Relaxed point defects in HfSi2O6 (C2/c)

Each is one defect in a periodic cell, named by the atoms that it adds and removes. Nearby atoms may have rearranged, and its site needn't be the most stable one. Unless it was free, the lattice is the bulk crystal's, which may come from another functional.

One interstitial Ni atom (Hf8NiO48Si16), relaxed in r2SCAN with the lattice free:
73
Lattice="-9.9156 0 0.0115 -1.7893 9.1379 5.0698 0 18.2764 -0.0012" pbc="T T T"
O -1.49 4.531 0.217
O -6.445 9.13 0.22
O -1.488 13.707 0.222
O -6.354 18.292 0.226
O -3.98 3.954 0.723
O -8.932 8.528 0.733
O -3.971 13.101 0.723
O -8.775 17.658 0.69
O -3.953 16.035 1.023
O -8.814 2.271 1.085
O -3.891 6.866 1.094
O -8.853 11.434 1.099
Si -8.329 3.793 1.243
Si -3.38 8.385 1.243
Si -8.338 12.949 1.244
Si -3.506 17.561 1.203
Si -2.436 3.794 1.311
Hf -5.382 5.601 1.277
Si -7.385 8.384 1.31
Hf -10.34 10.159 1.282
Si -2.427 12.949 1.31
Hf -5.383 14.715 1.277
Ni -10.343 16.779 1.277
Si -7.261 17.56 1.349
Hf -10.34 19.307 1.282
O -6.874 6.865 1.459
O -1.912 11.433 1.454
O -6.813 16.034 1.528
O -1.95 20.549 1.468
O -6.784 3.954 1.831
O -1.833 8.528 1.819
O -6.794 13.1 1.83
O -1.992 17.658 1.862
O -9.276 4.528 2.338
O -4.32 9.13 2.333
O -9.277 13.706 2.332
O -4.412 18.293 2.325
O -2.379 13.675 2.749
O -7.326 9.105 2.752
O -7.333 18.305 2.771
O -2.388 22.801 2.751
O -9.808 9.701 3.267
O -4.861 14.279 3.257
O -9.849 18.915 3.302
O -4.876 23.413 3.256
O -9.757 6.781 3.607
O -4.776 11.398 3.588
O -9.725 15.929 3.632
O -4.788 20.518 3.642
Hf -11.23 8.074 3.814
Si -8.261 9.856 3.841
Si -4.254 9.886 3.758
Hf -6.273 12.643 3.811
Si -9.224 14.408 3.787
Hf -11.239 17.212 3.818
Si -4.293 18.995 3.782
Hf -6.281 21.781 3.811
Si -9.238 23.546 3.769
Si -3.331 23.547 3.837
Si -3.317 14.409 3.854
Si -8.3 19.024 3.865
O -7.766 11.379 3.982
O -2.797 15.92 4.015
O -7.777 20.535 4.034
O -2.829 25.067 3.993
O -2.706 9.777 4.32
O -7.678 14.274 4.367
O -2.746 18.84 4.355
O -7.694 23.417 4.366
O -5.222 9.167 4.852
O -10.166 13.662 4.873
O -5.228 18.243 4.87
O -10.176 22.814 4.874
